Relaxed point defects in SrKSiTe3 (C2/m)

Each is one defect in a periodic cell, named by the atoms that it adds and removes. Nearby atoms may have rearranged, and its site needn't be the most stable one. Unless it was free, the lattice is the bulk crystal's, which may come from another functional.

One interstitial Si atom (K8Si9Sr8Te24, charge -2), loosely relaxed in r2SCAN:
49
Lattice="-6.5564 -6.7271 8.8936 -6.5564 6.7271 8.8936 -9.1944 -6.7271 -8.735" pbc="T T T"
Si -9.147 -6.71 -7.633
K -10.435 -4.315 -4.38
Te -9.4 -6.677 -2.021
Te -13.076 -4.65 -1.992
Te -8.906 -2.135 -1.987
Te -12.977 -8.703 -1.801
Si -11.73 -6.602 -0.996
Sr -11.828 -2.065 -0.34
Sr -3.968 -2.251 0.045
Sr -15.642 -8.927 0.238
Sr -8.034 -4.622 0.224
Sr -15.668 -4.496 0.153
Si -7.887 -0.015 1.181
Si -11.498 -6.404 1.389
Te -10.797 -3.977 1.876
Te -14.393 -2.011 1.948
Te -10.284 -0.09 1.925
Te -14.044 -6.677 2.04
Te -6.671 -2.074 1.985
Te -2.332 -0.005 1.966
Te -14.439 -11.41 2.052
Si -9.809 -7.218 2.651
K -12.83 -8.948 4.444
K -5.308 -4.183 4.387
K -13.039 -4.394 4.484
K -16.97 -2.362 4.533
K -9.257 -2.355 4.514
K -9.071 2.096 4.639
Te -20.067 -6.633 6.769
Te -15.617 -4.688 6.931
Te -7.836 4.663 6.938
Te -11.976 -6.675 6.97
Te -7.812 -4.577 6.961
Te -11.791 -2.065 7.075
Te -8.142 -0.083 7.051
Te -11.77 2.038 7.073
Si -14.38 -6.74 7.727
Si -10.542 -0.016 7.867
Sr -18.401 -4.559 8.805
Sr -10.485 -4.445 8.969
Sr -14.615 -2.177 9.084
Si -10.497 0.009 10.22
Te -13.158 -4.727 10.871
Te -9.214 -2.06 10.939
Te -9.216 2.101 10.893
Te -12.941 -0.036 11.013
Te -17.021 -2.981 11.066
K -11.912 -2.454 13.275
Si -13.185 0.036 16.538

One interstitial Si atom (K8Si9Sr8Te24, charge -4), loosely relaxed in r2SCAN:
49
Lattice="-6.5564 -6.7271 8.8936 -6.5564 6.7271 8.8936 -9.1944 -6.7271 -8.735" pbc="T T T"
Si -9.119 -6.678 -7.575
K -10.51 -4.381 -4.32
Te -12.992 -8.759 -1.891
Te -9.356 -6.68 -1.929
Te -9.11 -2.098 -1.828
Te -13.018 -4.656 -1.722
Si -11.739 -6.752 -0.945
Sr -3.95 -2.053 -0.132
Sr -7.839 -4.539 0.175
Sr -11.779 -2.229 0.154
Sr -15.695 -8.792 0.351
Si -7.841 0.038 1.23
Si -11.789 -6.903 1.438
Te -2.33 0.032 1.906
Te -6.6 -2.013 1.985
Te -14.487 -11.309 2.115
Te -10.205 -8.814 2.073
Te -10.607 -4.625 2.058
Te -14.409 -2 2.1
Te -10.221 0.059 2.084
Si -13.576 -7.795 2.512
Te -15.667 -6.332 2.597
K -13.268 -4.677 4.287
K -5.08 -4.444 4.333
K -9.155 -2.365 4.493
K -16.97 -2.319 4.528
K -9.038 2.339 4.553
K -12.962 -9.647 4.908
Te -12.153 -6.716 6.82
Te -7.724 4.822 6.791
Te -7.583 -4.526 6.901
Te -15.706 -4.637 7.045
Te -8.046 0.034 7.013
Te -19.795 -6.652 7.088
Te -11.547 -2.006 7.056
Te -11.569 1.974 7.221
Si -14.49 -6.71 7.772
Si -10.317 -0.041 8.249
Sr -10.417 -4.58 8.723
Sr -14.263 -2.198 8.894
Sr -6.665 2.403 8.903
Sr -18.376 -4.263 9.129
Si -10.209 0.007 10.715
Te -13.086 -4.671 10.844
Te -9.28 -2.643 10.796
Te -9.337 2.744 10.768
Te -12.938 -0.017 10.896
K -11.63 -2.218 13.256
Si -13.013 0.094 16.583

One interstitial Si atom (K8Si9Sr8Te24, charge +1, atomic moments summing to 0.4 μB), loosely relaxed in r2SCAN:
49
Lattice="-6.5564 -6.7271 8.8936 -6.5564 6.7271 8.8936 -9.1944 -6.7271 -8.735" pbc="T T T"
Si -9.16 -6.731 -7.577
K -10.498 -4.34 -4.304
Te -9.438 -6.723 -1.865
Te -13.016 -8.822 -1.762
Te -13.028 -4.652 -1.764
Te -9.12 -2.074 -1.834
Si -11.815 -6.733 -1.076
Sr -3.922 -2.227 0.036
Sr -7.827 -4.489 0.064
Sr -11.814 -2.168 0.098
Si -11.928 -6.73 1.263
Si -7.854 -0.004 1.264
Te -6.636 -2.074 2.031
Te -2.335 -0.011 2.017
Te -14.494 -11.391 2.1
Te -10.567 -8.725 2.13
Te -10.573 -4.734 2.14
Te -14.478 -2.062 2.102
Te -10.235 -0.011 2.12
Te -14.226 -6.739 2.19
Si -9.061 -6.732 3.302
K -5.22 -4.314 4.463
K -13.161 -9.172 4.62
K -13.167 -4.283 4.621
K -17.046 -2.394 4.588
K -9.131 -2.318 4.569
K -9.142 2.313 4.568
Te -12.071 -6.721 6.944
Te -7.789 -4.672 6.925
Te -7.774 4.655 6.926
Te -19.929 -6.729 7.004
Te -11.677 -2.069 7.022
Te -8.078 0.004 6.954
Te -11.692 2.048 7.022
Te -15.688 -4.668 7.052
Si -14.441 -6.73 7.809
Si -10.457 -0.006 7.814
Sr -6.573 -2.265 8.891
Sr -14.384 -2.244 8.94
Sr -6.571 2.257 8.912
Sr -18.373 -4.573 9.004
Sr -10.479 -4.508 8.951
Si -10.428 -0.003 10.169
Te -13.212 -4.651 10.925
Te -9.22 -2.088 10.906
Te -9.236 2.092 10.904
Te -12.994 -0.008 11.007
K -11.768 -2.422 13.355
Si -13.115 -0.004 16.59

One interstitial Si atom (K8Si9Sr8Te24, charge +3, atomic moments summing to 0.5 μB), relaxed in r2SCAN:
49
Lattice="-6.5564 -6.7271 8.8936 -6.5564 6.7271 8.8936 -9.1944 -6.7271 -8.735" pbc="T T T"
Si -9.1 -6.73 -7.558
K -10.449 -4.383 -4.3
Te -13.063 -4.647 -1.853
Te -9.2 -2.005 -1.942
Te -13.014 -8.843 -1.839
Te -9.504 -6.707 -1.224
Si -12.081 -6.73 -0.935
Sr -3.846 -2.156 -0.058
Sr -7.704 -4.104 -0.022
Sr -11.815 -2.161 0.067
Sr -15.69 -9.125 0.171
Sr -15.689 -4.33 0.219
Si -7.81 0.004 1.246
Si -12.232 -6.725 1.405
Si -9.166 -6.724 1.477
Te -2.285 -0.022 2.024
Te -10.744 -8.753 2.127
Te -10.766 -4.685 2.129
Te -6.47 -1.981 2.056
Te -10.168 -0.028 2.13
Te -14.422 -11.416 2.16
Te -14.383 -2.02 2.162
Te -14.531 -6.744 2.281
K -5.313 -4.462 4.383
K -9.015 -2.36 4.527
K -9.053 2.352 4.53
K -13.252 -9.089 4.587
K -13.277 -4.363 4.58
K -17 -2.379 4.577
Te -11.729 2.112 6.846
Te -12.088 -6.701 6.903
Te -15.798 -4.755 6.945
Te -7.775 -4.703 6.915
Te -11.672 -2.158 6.852
Te -7.725 4.669 6.906
Te -19.898 -6.709 6.979
Te -8.151 0.017 7.261
Si -10.781 -0.01 7.668
Si -14.451 -6.728 7.777
Sr -14.275 -2.608 8.793
Sr -10.41 -4.567 8.913
Sr -18.369 -4.586 9.011
Si -9.566 0.005 9.606
Te -13.246 -0.02 10.7
Te -9.215 -2.081 10.846
Te -9.264 2.113 10.823
Te -13.098 -4.689 10.939
K -11.847 -2.258 13.271
Si -13.06 -0.004 16.604

One interstitial Si atom (K8Si9Sr8Te24, charge -1, atomic moments summing to 0.3 μB), relaxed in r2SCAN:
49
Lattice="-6.5564 -6.7271 8.8936 -6.5564 6.7271 8.8936 -9.1944 -6.7271 -8.735" pbc="T T T"
Si -9.158 -6.713 -7.642
K -10.43 -4.356 -4.355
Te -13.082 -4.649 -1.987
Te -8.94 -2.118 -1.968
Te -9.428 -6.698 -1.907
Te -12.997 -8.708 -1.759
Si -11.79 -6.601 -0.995
Sr -11.845 -2.058 -0.308
Sr -3.955 -2.238 0.024
Sr -15.7 -4.471 0.133
Sr -15.667 -8.94 0.246
Sr -7.976 -4.571 0.207
Si -7.864 -0.023 1.179
Si -11.703 -6.343 1.364
Te -10.807 -4.007 1.895
Te -14.411 -2.014 1.945
Te -10.261 -0.088 1.937
Te -14.449 -11.417 2.05
Te -6.649 -2.079 1.986
Te -2.334 -0.007 1.967
Te -14.119 -6.645 2.137
Si -9.851 -7.235 2.413
K -5.282 -4.161 4.403
K -12.947 -9.075 4.477
K -13.083 -4.277 4.533
K -9.225 -2.348 4.512
K -16.975 -2.351 4.554
K -9.009 2.073 4.64
Te -20.054 -6.629 6.775
Te -11.982 -6.682 6.918
Te -7.799 -4.579 6.949
Te -7.836 4.679 6.902
Te -15.618 -4.676 6.959
Te -8.109 -0.09 7.04
Te -11.741 2.037 7.05
Te -11.77 -2.06 7.065
Si -14.371 -6.736 7.723
Si -10.512 -0.014 7.836
Sr -18.401 -4.579 8.821
Sr -10.466 -4.463 8.942
Sr -14.518 -2.243 9.098
Si -10.445 0.012 10.181
Te -13.113 -4.752 10.879
Te -9.214 -2.063 10.931
Te -9.212 2.104 10.885
Te -12.843 -0.003 10.999
Te -17.022 -2.984 11.118
K -11.878 -2.443 13.274
Si -13.175 0.035 16.529

One interstitial Te atom (K8Si8Sr8Te25, charge +2), relaxed in r2SCAN:
49
Lattice="-6.5564 -6.7271 8.8936 -6.5564 6.7271 8.8936 -9.1944 -6.7271 -8.735" pbc="T T T"
Si -9.29 -6.734 -7.674
K -10.496 -4.356 -4.317
Te -9.363 -6.722 -1.857
Te -9.157 -2.092 -1.801
Te -12.93 -8.793 -1.697
Te -12.943 -4.682 -1.708
Si -11.696 -6.731 -0.956
Sr -4.017 -2.236 0.018
Sr -15.721 -4.55 0.127
Sr -7.774 -4.499 0.086
Sr -11.821 -2.185 0.134
Si -7.904 -0.005 1.277
Si -11.777 -6.728 1.405
Te -14.614 -11.398 1.962
Te -14.598 -2.056 1.968
Te -2.43 -0.012 1.959
Te -6.658 -2.053 2.052
Te -10.298 -0.014 2.121
Te -14.149 -6.727 2.195
Te -10.39 -8.662 2.342
Te -10.397 -4.794 2.352
K -5.149 -4.286 4.384
Te -9.174 -6.73 4.498
K -9.166 -2.205 4.501
K -9.183 2.198 4.497
K -13.2 -9.175 4.614
K -13.206 -4.275 4.617
K -17.05 -2.378 4.578
Te -7.949 4.787 6.646
Te -7.957 -4.8 6.656
Te -11.67 -2.064 6.95
Te -8.05 0.007 6.878
Te -11.691 2.044 6.945
Te -19.948 -6.734 6.959
Te -12.16 -6.726 6.951
Te -15.728 -4.656 7.091
Si -10.444 -0.003 7.721
Si -14.507 -6.732 7.836
Sr -10.571 -4.499 8.933
Sr -6.526 -2.173 8.851
Sr -18.38 -4.563 9.041
Sr -14.333 -2.235 8.957
Si -10.397 -0.003 10.057
Te -9.177 -2.08 10.804
Te -9.19 2.084 10.8
Te -13.235 -4.67 10.94
Te -12.745 -0.01 10.941
K -11.702 -2.462 13.276
Si -13.126 -0.006 16.487

One interstitial Te atom (K8Si8Sr8Te25, charge +4), relaxed in r2SCAN:
49
Lattice="-6.5564 -6.7271 8.8936 -6.5564 6.7271 8.8936 -9.1944 -6.7271 -8.735" pbc="T T T"
Si -9.272 -6.734 -7.81
K -10.448 -4.473 -4.344
Te -9.094 -2.111 -1.916
Te -9.337 -6.669 -1.822
Te -12.861 -8.798 -1.711
Te -12.978 -4.715 -1.75
Si -11.681 -6.713 -0.983
Sr -4.038 -2.219 -0.143
Sr -11.828 -2.121 -0.099
Sr -15.708 -4.475 0.123
Sr -7.895 -4.404 0.131
Si -7.865 -0.003 1.158
Si -11.828 -6.73 1.368
Te -14.673 -11.362 1.838
Te -2.405 -0.081 1.835
Te -14.508 -1.99 1.882
Te -6.596 -2.008 1.999
Te -10.265 -0.072 1.978
Te -14.189 -6.72 2.166
Te -10.445 -8.686 2.295
Te -10.454 -4.812 2.417
Te -8.691 -6.748 3.999
K -5.081 -4.043 4.409
K -13.25 -9.194 4.52
K -13.319 -4.218 4.549
K -9.167 -2.106 4.502
K -9.291 2.118 4.461
K -16.933 -2.257 4.563
Te -7.94 -4.838 6.466
Te -7.862 4.734 6.485
Te -19.942 -6.699 6.753
Te -12.09 -6.663 6.809
Te -15.796 -4.729 6.959
Te -11.742 -2.111 6.996
Te -11.887 2.011 6.967
Te -8.263 0.076 7.06
Si -14.462 -6.736 7.7
Si -10.697 -0.003 7.771
Sr -6.494 -2.134 8.753
Sr -18.419 -4.64 8.949
Sr -10.562 -4.531 8.914
Sr -14.482 -2.347 8.854
Si -10.194 0.02 10.114
Te -9.235 2.165 10.836
Te -13.271 -4.649 10.879
Te -9.125 -2.067 10.858
Te -12.99 -0.07 11.041
K -11.616 -2.67 13.278
Si -13.096 -0.026 16.342

One interstitial Te atom (K8Si8Sr8Te25, charge -2), loosely relaxed in r2SCAN:
49
Lattice="-6.5564 -6.7271 8.8936 -6.5564 6.7271 8.8936 -9.1944 -6.7271 -8.735" pbc="T T T"
Si -9.013 -6.672 -7.539
K -10.632 -4.092 -4.391
Te -9.797 -6.661 -2.267
Te -13.223 -8.82 -1.854
Te -13.234 -4.542 -1.855
Te -9.064 -1.939 -1.94
Si -12.085 -6.676 -1.172
Sr -8.048 -4.656 -0.377
Sr -11.735 -2.153 0.064
Sr -4.254 -2.068 0.457
Si -11.94 -6.673 1.178
Si -7.624 0.051 1.498
Te -7.288 -2.669 1.748
Te -10.58 -8.67 1.859
Te -10.605 -4.665 1.875
Te -14.384 -11.308 2.129
Te -14.298 -6.686 2.113
Te -14.38 -2.033 2.126
Te -10.174 0.035 2.125
Te -2.16 0.057 2.054
Te -5.405 0.082 2.855
K -5.545 -4.246 4.36
K -12.997 -8.987 4.507
K -13.024 -4.37 4.509
K -17.196 -2.506 4.507
K -9.202 -2.333 4.523
K -9.203 2.408 4.522
Te -20.012 -6.682 6.939
Te -15.64 -4.704 6.94
Te -12.004 -6.671 7.025
Te -11.661 -2.057 6.962
Te -8.113 0.052 6.957
Te -11.66 2.175 6.982
Te -7.942 -4.642 7.09
Te -7.944 4.736 7.091
Si -10.513 0.056 7.725
Si -14.351 -6.676 7.979
Sr -14.606 -1.973 8.473
Sr -6.661 -2.249 8.944
Sr -18.284 -4.478 8.975
Sr -6.663 2.346 8.956
Sr -10.823 -4.532 9.339
Si -10.621 0.06 10.07
Te -13.882 -3.946 10.622
Te -13.032 0.039 10.751
Te -9.383 -1.97 10.916
Te -9.384 2.089 10.924
K -12.105 -2.421 13.238
Si -13.158 0.045 16.643

One interstitial Te atom (K8Si8Sr8Te25, charge -4), loosely relaxed in r2SCAN:
49
Lattice="-6.5564 -6.7271 8.8936 -6.5564 6.7271 8.8936 -9.1944 -6.7271 -8.735" pbc="T T T"
Si -9.237 -6.726 -7.699
K -10.299 -4.45 -4.308
Te -12.91 -8.706 -1.883
Te -12.912 -4.766 -1.896
Te -8.929 -2.118 -1.901
Te -9.367 -6.729 -1.731
Si -11.705 -6.732 -0.61
Sr -11.874 -2.059 -0.34
Sr -15.65 -8.921 0.037
Sr -15.637 -4.535 0.034
Sr -3.96 -2.302 0.061
Sr -8.085 -4.627 0.547
Si -7.912 -0.002 1.216
Te -14.459 -11.452 1.886
Te -10.99 -9.524 1.882
Si -11.525 -6.723 1.926
Te -11.016 -3.928 1.866
Te -14.442 -1.995 1.873
Te -10.321 -0.011 1.886
Te -14.609 -6.729 2.026
Te -2.401 -0.008 1.975
Te -6.627 -2.013 2.052
Te -8.987 -6.705 2.957
K -13.167 -8.851 4.323
K -13.172 -4.599 4.328
K -5.279 -4.17 4.382
K -9.37 -2.449 4.405
K -9.375 2.413 4.415
K -16.849 -2.285 4.584
Te -20.174 -6.719 6.691
Te -8.083 -0.007 6.651
Te -7.905 -4.617 6.885
Te -7.898 4.615 6.886
Te -11.961 -6.727 6.961
Te -15.494 -4.614 6.997
Te -11.766 -2.02 7.117
Te -11.767 2.009 7.115
Si -14.354 -6.727 7.76
Si -10.366 -0.005 7.77
Sr -18.434 -4.671 8.587
Sr -10.52 -4.436 8.963
Sr -14.635 -2.086 9.452
Si -10.13 -0.001 10.124
Te -13.191 -4.716 10.949
Te -9.06 -2.187 10.868
Te -9.045 2.181 10.857
Te -12.484 0.006 10.984
K -11.838 -2.551 13.279
Si -13.29 0.001 16.475

One interstitial Te atom (K8Si8Sr8Te25, charge +3, atomic moments summing to 0.6 μB), relaxed in r2SCAN:
49
Lattice="-6.5564 -6.7271 8.8936 -6.5564 6.7271 8.8936 -9.1944 -6.7271 -8.735" pbc="T T T"
Si -9.287 -6.724 -7.763
K -10.507 -4.399 -4.381
Te -9.368 -6.669 -1.88
Te -9.084 -2.132 -1.9
Te -13.001 -4.705 -1.767
Te -12.9 -8.792 -1.727
Si -11.702 -6.708 -0.997
Sr -3.997 -2.25 -0.107
Sr -11.837 -2.149 -0.073
Sr -15.735 -4.52 0.144
Sr -7.79 -4.481 0.101
Si -7.846 -0.005 1.154
Si -11.795 -6.737 1.366
Te -14.657 -11.364 1.859
Te -14.535 -2.001 1.889
Te -2.422 -0.055 1.867
Te -6.581 -2.012 1.973
Te -10.251 -0.082 1.954
Te -14.151 -6.704 2.196
Te -10.423 -8.705 2.251
Te -10.398 -4.841 2.411
K -5.153 -4.201 4.343
Te -9.181 -6.777 4.444
K -9.261 2.136 4.419
K -13.214 -9.221 4.521
K -13.253 -4.163 4.546
K -17.025 -2.33 4.524
K -9.122 -2.137 4.456
Te -8.026 -4.867 6.532
Te -7.876 4.712 6.567
Te -19.964 -6.678 6.827
Te -12.083 -6.645 6.851
Te -11.651 -2.088 6.928
Te -8.114 0.06 6.91
Te -11.775 2.017 6.912
Te -15.766 -4.7 6.968
Si -14.485 -6.739 7.688
Si -10.515 0.004 7.727
Sr -14.378 -2.261 8.834
Sr -6.503 -2.096 8.814
Sr -18.39 -4.575 8.989
Sr -10.553 -4.466 8.954
Si -10.424 0.008 10.086
Te -9.149 -2.04 10.797
Te -9.252 2.119 10.784
Te -13.277 -4.64 10.857
Te -12.826 -0.071 10.926
K -11.655 -2.543 13.231
Si -13.123 -0.028 16.397

One interstitial Te atom (K8Si8Sr8Te25, charge +1, atomic moments summing to 0.6 μB), relaxed in r2SCAN:
49
Lattice="-6.5564 -6.7271 8.8936 -6.5564 6.7271 8.8936 -9.1944 -6.7271 -8.735" pbc="T T T"
Si -9.223 -6.742 -7.594
K -10.506 -4.335 -4.313
Te -9.401 -6.713 -1.891
Te -12.951 -8.823 -1.754
Te -13.033 -4.691 -1.803
Te -9.123 -2.071 -1.838
Si -11.762 -6.72 -1.038
Sr -3.954 -2.253 0.002
Sr -7.839 -4.484 0.1
Sr -11.839 -2.168 0.056
Sr -15.701 -4.566 0.21
Si -11.82 -6.642 1.31
Si -7.907 0.002 1.29
Te -14.592 -11.366 2.018
Te -10.632 -4.553 2.049
Te -6.628 -2.039 2.034
Te -2.39 -0.025 1.992
Te -14.507 -2.041 2.07
Te -10.287 -0.016 2.148
Te -14.174 -6.808 2.163
Te -10.383 -8.533 2.264
K -5.213 -4.306 4.402
Te -9.174 -6.732 4.499
K -9.165 -2.336 4.48
K -9.183 2.328 4.517
K -13.136 -9.151 4.599
K -13.156 -4.34 4.575
K -17.037 -2.401 4.576
Te -7.967 -4.929 6.734
Te -8.06 0.011 6.852
Te -7.715 4.543 6.948
Te -19.925 -6.657 6.993
Te -12.139 -6.724 6.963
Te -11.66 -2.087 6.956
Te -11.723 2.029 6.961
Te -15.719 -4.651 7.094
Si -10.441 -0.01 7.708
Si -14.488 -6.724 7.846
Sr -6.556 -2.233 8.793
Sr -14.343 -2.211 8.934
Sr -10.562 -4.523 8.957
Sr -18.35 -4.503 9.099
Si -10.417 -0.01 10.045
Te -9.188 -2.083 10.796
Te -9.222 2.062 10.837
Te -13.245 -4.648 10.934
Te -12.767 -0.008 10.928
K -11.751 -2.397 13.314
Si -13.085 -0.094 16.58

One interstitial Te atom (K8Si8Sr8Te25, charge -1, atomic moments summing to 0.6 μB), loosely relaxed in r2SCAN:
49
Lattice="-6.5564 -6.7271 8.8936 -6.5564 6.7271 8.8936 -9.1944 -6.7271 -8.735" pbc="T T T"
Si -9.081 -6.673 -7.52
K -10.613 -4.087 -4.374
Te -9.738 -6.67 -2.258
Te -13.204 -8.799 -1.872
Te -13.211 -4.557 -1.87
Te -9.088 -1.949 -1.904
Si -12.034 -6.676 -1.183
Sr -8.026 -4.653 -0.342
Sr -11.786 -2.164 0.078
Sr -4.183 -2.113 0.317
Si -11.892 -6.676 1.168
Si -7.738 0.043 1.432
Te -7.15 -2.657 1.798
Te -10.565 -8.689 1.878
Te -10.583 -4.657 1.888
Te -14.445 -11.312 2.132
Te -14.246 -6.684 2.1
Te -14.44 -2.032 2.133
Te -10.204 0.047 2.136
Te -2.241 0.057 2.074
Te -5.634 0.081 2.829
K -5.501 -4.341 4.406
K -13.025 -9.01 4.508
K -13.042 -4.345 4.503
K -17.17 -2.522 4.515
K -9.197 -2.349 4.523
K -9.203 2.442 4.527
Te -11.669 -2.054 6.949
Te -8.118 0.054 6.938
Te -20.026 -6.676 7
Te -12.033 -6.67 7.012
Te -15.659 -4.685 6.984
Te -11.679 2.155 6.953
Te -7.949 -4.636 7.081
Te -7.943 4.729 7.088
Si -10.512 0.053 7.717
Si -14.38 -6.676 7.931
Sr -14.577 -1.977 8.524
Sr -6.652 -2.225 8.931
Sr -6.651 2.322 8.946
Sr -18.342 -4.46 8.98
Sr -10.743 -4.5 9.213
Si -10.61 0.053 10.063
Te -13.726 -3.961 10.687
Te -13.021 0.044 10.763
Te -9.375 -1.979 10.905
Te -9.383 2.09 10.904
K -12.056 -2.3 13.3
Si -13.189 0.049 16.662

One interstitial Te atom (K8Si8Sr8Te25, charge -3, atomic moments summing to 0.5 μB), loosely relaxed in r2SCAN:
49
Lattice="-6.5564 -6.7271 8.8936 -6.5564 6.7271 8.8936 -9.1944 -6.7271 -8.735" pbc="T T T"
Si -9.234 -6.725 -7.688
K -10.312 -4.433 -4.343
Te -12.902 -8.718 -1.894
Te -12.906 -4.753 -1.904
Te -8.95 -2.123 -1.875
Te -9.311 -6.727 -1.797
Si -11.653 -6.731 -0.785
Sr -11.885 -2.046 -0.335
Sr -15.602 -8.912 0.08
Sr -15.592 -4.542 0.082
Sr -3.959 -2.304 0.074
Sr -8.099 -4.61 0.519
Si -7.912 0 1.231
Si -11.5 -6.728 1.665
Te -11.104 -9.477 1.835
Te -11.122 -3.977 1.828
Te -14.459 -11.442 1.9
Te -14.444 -2.003 1.889
Te -10.328 -0.01 1.901
Te -2.401 -0.007 1.975
Te -14.233 -6.732 2.074
Te -6.654 -2.028 2.065
Te -9.111 -6.716 2.882
K -5.267 -4.172 4.383
K -9.389 -2.457 4.393
K -9.391 2.435 4.397
K -13.119 -9.015 4.478
K -13.127 -4.441 4.481
K -16.859 -2.299 4.551
Te -20.182 -6.724 6.696
Te -8.109 -0.004 6.751
Te -7.885 -4.597 6.903
Te -7.884 4.594 6.902
Te -11.972 -6.726 6.981
Te -15.52 -4.614 7.02
Te -11.787 -2.038 7.122
Te -11.788 2.035 7.115
Si -14.367 -6.728 7.775
Si -10.43 0 7.785
Sr -18.448 -4.691 8.585
Sr -10.516 -4.43 8.975
Sr -14.653 -2.111 9.413
Si -10.173 -0.001 10.134
Te -9.029 -2.145 10.872
Te -9.023 2.142 10.863
Te -13.214 -4.697 10.958
Te -12.531 0.002 10.992
K -11.829 -2.551 13.278
Si -13.294 -0.001 16.485

K in place of one Sr atom (K9Si8Sr7Te24, charge -1), relaxed in r2SCAN:
48
Lattice="-6.5564 -6.7271 8.8936 -6.5564 6.7271 8.8936 -9.1944 -6.7271 -8.735" pbc="T T T"
Si -9.158 -6.758 -7.573
K -10.5 -4.315 -4.36
Te -12.912 -8.802 -1.893
Te -9.388 -6.665 -1.909
Te -9.111 -2.049 -1.881
Te -13.034 -4.678 -1.841
Si -11.774 -6.73 -1.073
Sr -3.917 -2.238 0.013
Sr -7.873 -4.448 0.087
Sr -11.828 -2.235 0.097
Sr -15.747 -4.635 0.161
Si -7.859 0.016 1.245
Si -11.786 -6.695 1.289
Te -10.561 -8.775 2.044
Te -10.542 -4.628 2.049
Te -14.548 -2.159 2.034
Te -6.615 -2.035 2.022
Te -2.353 -0.013 1.998
Te -10.241 0.01 2.075
Te -14.44 -11.512 2.177
Te -14.118 -6.69 2.192
K -13.135 -9.114 4.513
K -13.084 -4.295 4.543
K -5.256 -4.315 4.488
K -9.159 -2.375 4.512
K -9.24 2.451 4.475
K -16.989 -2.381 4.558
Te -7.9 -4.822 6.819
Te -8.196 0.074 6.824
Te -19.956 -6.722 7.026
Te -12.063 -6.706 6.952
Te -15.676 -4.655 7.029
Te -11.725 -2.057 6.975
Te -11.785 2.091 6.979
Te -7.731 4.54 6.993
Si -10.524 0.035 7.737
Si -14.441 -6.715 7.789
K -6.558 -2.289 8.842
Sr -10.454 -4.473 8.923
Sr -14.428 -2.208 8.948
Sr -18.405 -4.473 9.011
Si -10.518 -0.005 10.099
Te -13.194 -4.639 10.889
Te -9.356 -2.068 10.908
Te -12.904 0.041 10.938
Te -9.286 2.064 10.868
K -11.837 -2.385 13.358
Si -13.153 -0.04 16.591

K in place of one Si atom (K9Si7Sr8Te24, charge +1), loosely relaxed in r2SCAN:
48
Lattice="-6.5564 -6.7271 8.8936 -6.5564 6.7271 8.8936 -9.1944 -6.7271 -8.735" pbc="T T T"
K -10.442 -4.127 -4.485
Te -9.458 -6.725 -2.051
Te -13.042 -8.794 -2.019
Te -13.049 -4.67 -2.015
Te -9.226 -2.052 -1.834
Si -11.85 -6.731 -1.212
Sr -7.907 -4.479 0.005
Sr -11.948 -2.383 0.202
Sr -3.985 -2.236 0.151
Si -11.709 -6.725 1.162
Si -7.99 0.003 1.357
Te -1.691 0.007 1.392
Te -10.444 -8.696 2.018
Te -10.453 -4.743 2.007
Te -14.152 -6.738 2.115
Te -6.755 -2.08 2.078
Te -10.426 0.003 2.129
Te -14.357 -9.979 2.218
Te -14.356 -3.425 2.242
K -13.43 -0.035 4.204
K -17.005 -2.599 4.406
K -9.299 -2.44 4.384
K -9.3 2.45 4.389
K -5.282 -4.508 4.526
K -12.769 -8.806 4.833
K -12.763 -4.651 4.826
Te -8.271 0.005 6.646
Te -8.13 -4.698 6.756
Te -8.098 4.676 6.784
Te -11.81 -2.071 6.904
Te -11.821 2.067 6.898
Te -15.78 -4.683 7.056
Te -12.16 -6.728 7.316
Si -10.584 0.003 7.65
Te -20.481 -6.706 7.802
Si -14.618 -6.731 7.913
Si -7.237 -6.724 7.958
Sr -6.753 -2.243 8.47
Sr -6.744 2.217 8.516
Sr -14.464 -2.249 8.891
Sr -10.545 -4.488 9.048
Sr -18.486 -4.329 9.102
Si -10.557 -0.003 10.002
Te -9.265 -2.012 10.759
Te -9.286 2.014 10.772
Te -12.915 -0.006 10.86
Te -13.313 -4.64 10.972
K -11.821 -2.206 13.426

K in place of one Si atom (K9Si7Sr8Te24, charge +3), relaxed in r2SCAN:
48
Lattice="-6.5564 -6.7271 8.8936 -6.5564 6.7271 8.8936 -9.1944 -6.7271 -8.735" pbc="T T T"
K -10.534 -4.209 -4.407
Te -13.201 -8.759 -2.001
Te -9.538 -6.795 -1.957
Te -13.039 -4.576 -1.978
Te -9.395 -1.925 -1.775
Si -11.968 -6.719 -1.257
Sr -7.892 -4.441 -0.097
Sr -11.831 -2.481 0.344
Sr -3.963 -2.249 0.292
Si -12.013 -6.624 1.102
Si -7.958 0.013 1.342
Te -1.187 0.059 1.462
Te -13.858 -10.59 2.05
Te -11.495 -8.979 2.057
Te -14.342 -6.108 2.081
Te -10.319 -5.118 2.096
Te -6.814 -2.116 2.06
Te -10.396 0.08 2.075
Te -14.491 -3.301 2.212
K -13.302 0.022 4.408
K -9.271 2.459 4.396
K -5.261 -4.494 4.469
K -17.125 -2.524 4.503
K -9.27 -2.443 4.451
K -12.62 -4.609 4.825
K -13.416 -8.781 4.908
Te -8.213 -0.047 6.692
Te -8.317 4.923 6.747
Te -7.805 -4.518 6.926
Te -11.698 2.137 6.939
Te -15.476 -4.573 6.953
Te -11.83 -2.044 6.986
Te -12.084 -6.868 7.254
Te -20.368 -7.082 7.511
Si -10.531 0.014 7.681
Si -14.524 -6.706 7.899
Si -7.047 -6.7 7.916
Sr -6.845 2.447 8.29
Sr -18.364 -4.719 8.511
Sr -6.67 -2.081 8.784
Sr -10.452 -4.541 8.976
Sr -14.455 -2.218 9.021
Si -10.501 0.001 10.029
Te -9.322 -2.078 10.837
Te -12.888 0.108 10.833
Te -9.139 1.962 10.801
Te -13.232 -4.664 10.961
K -11.963 -2.243 13.323
